Relaxed crystal structures

FeBSe3 (P-3m1), relaxed in r2SCAN+rVV10:
{"group": "P-3m1", "cell": {"a": 3.436, "c": 17.55}, "sites": [["Fe", "1a", 0, 0, 0], ["Fe", "1b", 0, 0, 0.5], ["B", "2d", "1/3", "2/3", 0.183], ["Se", "2d", "1/3", "2/3", 0.0699], ["Se", "2d", "1/3", "2/3", 0.4217], ["Se", "2d", "1/3", "2/3", 0.7671]]}

FeBSe3 (Cc), relaxed in r2SCAN+rVV10:
{"group": "Cc", "cell": {"a": 11.197, "b": 6.435, "c": 6.414, "beta": 123.51}, "sites": [["Fe", "4a", 0, 0.0702, 0], ["B", "4a", 0.3536, 0.0664, 0.0924], ["Se", "4a", 0.1713, 0.1045, 0.4448], ["Se", "4a", 0.4809, 0.0436, 0.4762], ["Se", "4a", 0.8263, 0.1152, 0.5513]]}

FeBSe3 (Pmm2), relaxed in r2SCAN+rVV10:
{"group": "Pmm2", "cell": {"a": 3.385, "b": 10.256, "c": 5.503}, "sites": [["Fe", "2g", 0, 0.2067, 0], ["B", "1c", 0.5, 0, 0.4961], ["B", "1d", 0.5, 0.5, 0.6225], ["Se", "1a", 0, 0, 0.7341], ["Se", "1b", 0, 0.5, 0.4096], ["Se", "2h", 0.5, 0.1686, 0.3056], ["Se", "2h", 0.5, 0.3379, 0.8507]]}

FeBSe3 (Pmma), no spin, relaxed in r2SCAN+rVV10:
{"group": "Pmma", "cell": {"a": 9.311, "b": 3.492, "c": 5.052}, "sites": [["Fe", "2c", 0, 0, 0.5], ["B", "2f", 0.25, 0.5, 0.9993], ["Se", "2e", 0.25, 0, 0.7437], ["Se", "4j", 0.0776, 0.5, 0.234]]}

FeBSe3 (Pmn21), relaxed in r2SCAN+rVV10:
{"group": "Pmn2_1", "cell": {"a": 3.371, "b": 19.469, "c": 5.725}, "sites": [["Fe", "2a", 0, 0.0626, 0.007], ["Se", "2a", 0, 0.1107, 0.373], ["Se", "2a", 0, 0.0102, 0.6376], ["Fe", "2a", 0, 0.8132, 0], ["Se", "2a", 0, 0.7536, 0.6552], ["Se", "2a", 0, 0.8547, 0.3892], ["Se", "2a", 0, 0.4081, 0.8629], ["Se", "2a", 0, 0.5907, 0.8655], ["B", "2a", 0, 0.4566, 0.5315], ["B", "2a", 0, 0.5446, 0.5298]]}

BSe (P63/mmc), no spin, relaxed in r2SCAN+rVV10:
{"group": "P6_3/mmc", "cell": {"a": 3.237, "c": 14.33}, "sites": [["B", "4f", "1/3", "2/3", 0.1904], ["Se", "4f", "1/3", "2/3", 0.625]]}

FeBSe3 (P-1), relaxed in r2SCAN+rVV10:
{"group": "P-1", "cell": {"a": 5.759, "b": 10.982, "c": 16.121, "alpha": 86.98, "beta": 82.44, "gamma": 89.7}, "sites": [["Fe", "2i", -0.0043, 0.126, 0.0023], ["Fe", "2i", -0.0047, 0.3748, 0.003], ["Fe", "2i", 0.4973, 0.1257, 0.0013], ["Fe", "2i", 0.4974, 0.375, 0.0005], ["Se", "2i", 0.2169, -0.0089, 0.0869], ["Se", "2i", 0.2171, 0.4953, 0.0882], ["Se", "2i", 0.7115, 0.2434, 0.0906], ["Se", "2i", 0.7245, 0.743, 0.086], ["Se", "2i", 0.372, 0.045, 0.2904], ["Se", "2i", 0.8102, 0.5329, 0.4262], ["B", "2i", 0.5785, 0.13, 0.3548], ["B", "2i", 0.6067, 0.631, 0.362], ["B", "2i", 0.7619, 0.3612, 0.4087], ["B", "2i", 0.4205, 0.8703, 0.3081], ["Se", "2i", 0.5574, 0.3058, 0.3332], ["Se", "2i", 0.647, 0.8043, 0.3756], ["Se", "2i", 0.7808, 0.064, 0.4314], ["Se", "2i", 0.39, 0.5753, 0.2917], ["Se", "2i", 0.9363, 0.2474, 0.4712], ["Se", "2i", 0.2298, 0.7652, 0.253]]}

FeBSe3 (C2/m), relaxed in r2SCAN+rVV10:
{"group": "C2/m", "cell": {"a": 5.334, "b": 15.632, "c": 5.335, "beta": 91.82}, "sites": [["Fe", "4g", 0, 0.2616, 0], ["B", "4g", 0, 0.0795, 0], ["Se", "8j", 0.2222, 0.1599, 0.246], ["Se", "4i", 0.7905, 0, 0.2055]]}

FeBSe3 (R-3), relaxed in r2SCAN+rVV10:
{"group": "R-3", "cell": {"a": 5.853, "c": 18.438}, "sites": [["Fe", "6c", 0, 0, 0.3338], ["B", "6c", 0, 0, 0.0457], ["Se", "18f", 0.3347, 0.0014, 0.0799]]}

FeBSe3 (Pnnm), relaxed in r2SCAN+rVV10:
{"group": "Pnnm", "cell": {"a": 5.25, "b": 5.763, "c": 10.392}, "sites": [["Fe", "4e", 0, 0, 0.3251], ["B", "4g", 0.1637, 0.0091, 0], ["Se", "4g", 0.2456, 0.3612, 0], ["Se", "8h", 0.293, 0.8648, 0.1694]]}

FeBSe3 (C2/m), relaxed in r2SCAN+rVV10:
{"group": "C2/m", "cell": {"a": 6.127, "b": 10.648, "c": 6.016, "beta": 111.88}, "sites": [["Fe", "4g", 0, 0.3214, 0], ["B", "4i", 0.1379, 0, 0.3472], ["Se", "4i", 0.7788, 0, 0.2753], ["Se", "8j", 0.265, 0.161, 0.2588]]}

FeBSe3 (P-1), relaxed in r2SCAN+rVV10:
{"group": "P-1", "cell": {"a": 5.424, "b": 11.234, "c": 32.515, "alpha": 88.93, "beta": 89.44, "gamma": 89.64}, "sites": [["Fe", "2i", 0.9917, 0.121, 0.0844], ["Fe", "2i", 0.9929, 0.3701, 0.0864], ["Fe", "2i", 0.9978, 0.6201, 0.0844], ["Fe", "2i", 0.9961, 0.8702, 0.0833], ["Fe", "2i", 0.4944, 0.1208, 0.0849], ["Fe", "2i", 0.4942, 0.3703, 0.0858], ["Fe", "2i", 0.4965, 0.6203, 0.0857], ["Fe", "2i", 0.4974, 0.8701, 0.0837], ["Se", "2i", 0.2399, 0.992, 0.1277], ["Se", "2i", 0.2413, 0.4938, 0.1299], ["Se", "2i", 0.7404, 0.2412, 0.13], ["Se", "2i", 0.7484, 0.7446, 0.1283], ["Se", "2i", 0.7463, 0.9992, 0.0399], ["Se", "2i", 0.747, 0.4966, 0.0414], ["Se", "2i", 0.2458, 0.2497, 0.0412], ["Se", "2i", 0.2517, 0.7457, 0.0401], ["Se", "2i", 0.4412, 0.049, 0.2303], ["Se", "2i", 0.8876, 0.5431, 0.3066], ["B", "2i", 0.6478, 0.1429, 0.2662], ["B", "2i", 0.6816, 0.6443, 0.2714], ["B", "2i", 0.8288, 0.3748, 0.296], ["B", "2i", 0.4965, 0.8791, 0.2414], ["Se", "2i", 0.6159, 0.3137, 0.2542], ["Se", "2i", 0.7316, 0.8142, 0.28], ["Se", "2i", 0.8597, 0.0848, 0.309], ["Se", "2i", 0.4514, 0.59, 0.2318], ["Se", "2i", 0.0121, 0.2683, 0.3317], ["Se", "2i", 0.2929, 0.7761, 0.2095], ["Se", "2i", 0.7882, 0.9736, 0.459], ["Se", "2i", 0.3177, 0.479, 0.3876], ["B", "2i", 0.5825, 0.8783, 0.4235], ["B", "2i", 0.5253, 0.3786, 0.4228], ["B", "2i", 0.3927, 0.6473, 0.3949], ["B", "2i", 0.7147, 0.1432, 0.4515], ["Se", "2i", 0.6293, 0.7073, 0.433], ["Se", "2i", 0.4792, 0.2089, 0.4132], ["Se", "2i", 0.3589, 0.9372, 0.3826], ["Se", "2i", 0.7495, 0.4315, 0.4637], ["Se", "2i", 0.2031, 0.754, 0.3603], ["Se", "2i", 0.9051, 0.245, 0.4859]]}

FeBSe3 (C2/m), relaxed in r2SCAN+rVV10:
{"group": "C2/m", "cell": {"a": 5.798, "b": 10.189, "c": 6.555, "beta": 107.02}, "sites": [["Fe", "4g", 0, 0.3293, 0], ["B", "4i", 0.0434, 0, 0.134], ["Se", "4i", 0.7394, 0, 0.2334], ["Se", "8j", 0.2438, 0.1664, 0.2368]]}

FeBSe3 (Pnma), relaxed in r2SCAN+rVV10:
{"group": "Pnma", "cell": {"a": 17.842, "b": 5.48, "c": 13.979}, "sites": [["Fe", "8d", 0.0662, 0.0016, 0.0592], ["Se", "4c", 0.045, 0.25, 0.9184], ["Se", "4c", 0.8212, 0.25, 0.953], ["Se", "4c", 0.069, 0.25, 0.206], ["B", "4c", 0.6706, 0.25, 0.2391], ["B", "4c", 0.7837, 0.25, 0.0852], ["Se", "4c", 0.6758, 0.25, 0.1003], ["Se", "4c", 0.7595, 0.25, 0.3161], ["Se", "4c", 0.8498, 0.25, 0.193]]}

FeBSe3 (C2/m), relaxed in r2SCAN+rVV10:
{"group": "C2/m", "cell": {"a": 17.894, "b": 3.288, "c": 6.243, "beta": 91.53}, "sites": [["Fe", "4i", 0.3353, 0, 0.0044], ["B", "4i", 0.0019, 0, 0.1351], ["Se", "4i", 0.1121, 0, 0.235], ["Se", "4i", 0.4454, 0, 0.2559], ["Se", "4i", 0.776, 0, 0.2234]]}

FeBSe3 (C2/m), relaxed in r2SCAN+rVV10:
{"group": "C2/m", "cell": {"a": 13.843, "b": 3.344, "c": 10.557, "beta": 131.51}, "sites": [["Fe", "4i", 0.568, 0, 0.3332], ["B", "4i", 0.0807, 0, 0.0527], ["Se", "4i", 0.1869, 0, 0.3137], ["Se", "4i", 0.3696, 0, 0.0115], ["Se", "4i", 0.9515, 0, 0.3551]]}

FeBSe3 (C2/m), relaxed in r2SCAN+rVV10:
{"group": "C2/m", "cell": {"a": 17.916, "b": 3.292, "c": 8.602, "beta": 133.64}, "sites": [["Fe", "4i", 0.3357, 0, -0.0005], ["B", "4i", 0.0451, 0, 0.1357], ["Se", "4i", 0.1884, 0, 0.2403], ["Se", "4i", 0.527, 0, 0.2556], ["Se", "4i", 0.8481, 0, 0.2195]]}

FeBSe3 (C2/m), relaxed in r2SCAN:
{"group": "C2/m", "cell": {"a": 17.972, "b": 3.299, "c": 8.815, "beta": 132.11}, "sites": [["Fe", "4i", 0.3364, 0, 0.0002], ["B", "4i", 0.0426, 0, 0.129], ["Se", "4i", 0.1839, 0, 0.2288], ["Se", "4i", 0.5234, 0, 0.2451], ["Se", "4i", 0.8436, 0, 0.2083]]}

FeBSe3 (C2/m), relaxed in r2SCAN+rVV10:
{"group": "C2/m", "cell": {"a": 39.069, "b": 3.288, "c": 5.732, "beta": 98.17}, "sites": [["Fe", "4i", 0.0783, 0, 0.3924], ["Fe", "4i", 0.4205, 0, 0.0549], ["B", "4i", 0.2282, 0, 0.2287], ["B", "4i", 0.2717, 0, 0.2716], ["Se", "4i", 0.045, 0, 0.7174], ["Se", "4i", 0.1188, 0, 0.1254], ["Se", "4i", 0.2047, 0, 0.5393], ["Se", "4i", 0.2952, 0, 0.9613], ["Se", "4i", 0.387, 0, 0.3799], ["Se", "4i", 0.461, 0, 0.7872]]}

Fe4Se5 (P4/n), relaxed in r2SCAN+rVV10:
{"group": "P4/n", "origin": 2, "cell": {"a": 8.554, "c": 5.61}, "sites": [["Fe", "8g", 0.3446, 0.0443, 0.0132], ["Se", "8g", 0.1377, 0.9521, 0.2621], ["Se", "2c", 0.25, 0.25, 0.7516]]}
